Relaxed surfaces of ZnMg4Se5 (Cmc21)

Miller indices refer to the conventional cell with roughly a = 20.8 Å, b = 7.2 Å, c = 6.8 Å. A slab's termination, or an adsorbate's site, needn't be the most stable one. Unless it was free, the lattice is the bulk crystal's, which may come from another functional.

A (010) slab (24 Mg, 30 Se and 6 Zn atoms), relaxed in r2SCAN+rVV10:
60
Lattice="6.7359 0 0 0 20.8514 0 0 0 22.9184" pbc="T T F"
Se 4.254 0 7.009
Se 4.101 4.165 7.062
Se 4.124 8.429 7.078
Se 4.124 12.423 7.078
Se 4.101 16.686 7.062
Mg 6.442 4.121 7.758
Mg 6.456 8.398 7.844
Mg 6.456 12.453 7.844
Mg 6.442 16.73 7.758
Zn 6.391 0 7.89
Mg 3.485 2.043 8.303
Mg 3.472 6.289 8.296
Zn 3.546 10.426 8.315
Mg 3.472 14.562 8.296
Mg 3.485 18.809 8.303
Se 0.869 1.992 8.5
Se 0.871 6.243 8.481
Se 0.871 14.609 8.481
Se 0.869 18.859 8.5
Se 1.015 10.426 8.609
Se 4.384 10.426 10.694
Se 4.263 2.002 10.811
Se 4.269 6.258 10.788
Se 4.269 14.593 10.788
Se 4.263 18.85 10.811
Mg 0.101 6.282 10.95
Zn 0.11 10.426 10.923
Mg 0.101 14.57 10.95
Mg 0.104 2.034 10.982
Mg 0.104 18.817 10.982
Mg 3.472 8.391 11.936
Mg 3.472 12.46 11.936
Zn 3.478 0 11.995
Mg 3.469 4.144 11.968
Mg 3.469 16.707 11.968
Se 0.901 4.167 12.13
Se 0.895 8.424 12.107
Se 0.895 12.427 12.107
Se 0.901 16.684 12.13
Se 1.016 0 12.224
Se 4.382 0 14.309
Se 4.239 4.183 14.438
Se 4.237 8.434 14.418
Se 4.237 12.418 14.418
Se 4.239 16.669 14.438
Zn 0.178 0 14.604
Mg 0.105 4.137 14.622
Mg 0.117 8.383 14.616
Mg 0.117 12.469 14.616
Mg 0.105 16.715 14.622
Zn 3.023 10.426 15.028
Mg 3.088 2.027 15.075
Mg 3.088 18.824 15.075
Mg 3.074 6.305 15.16
Mg 3.074 14.547 15.16
Se 0.756 1.997 15.84
Se 0.756 18.854 15.84
Se 0.733 6.261 15.856
Se 0.886 10.426 15.909
Se 0.733 14.591 15.856
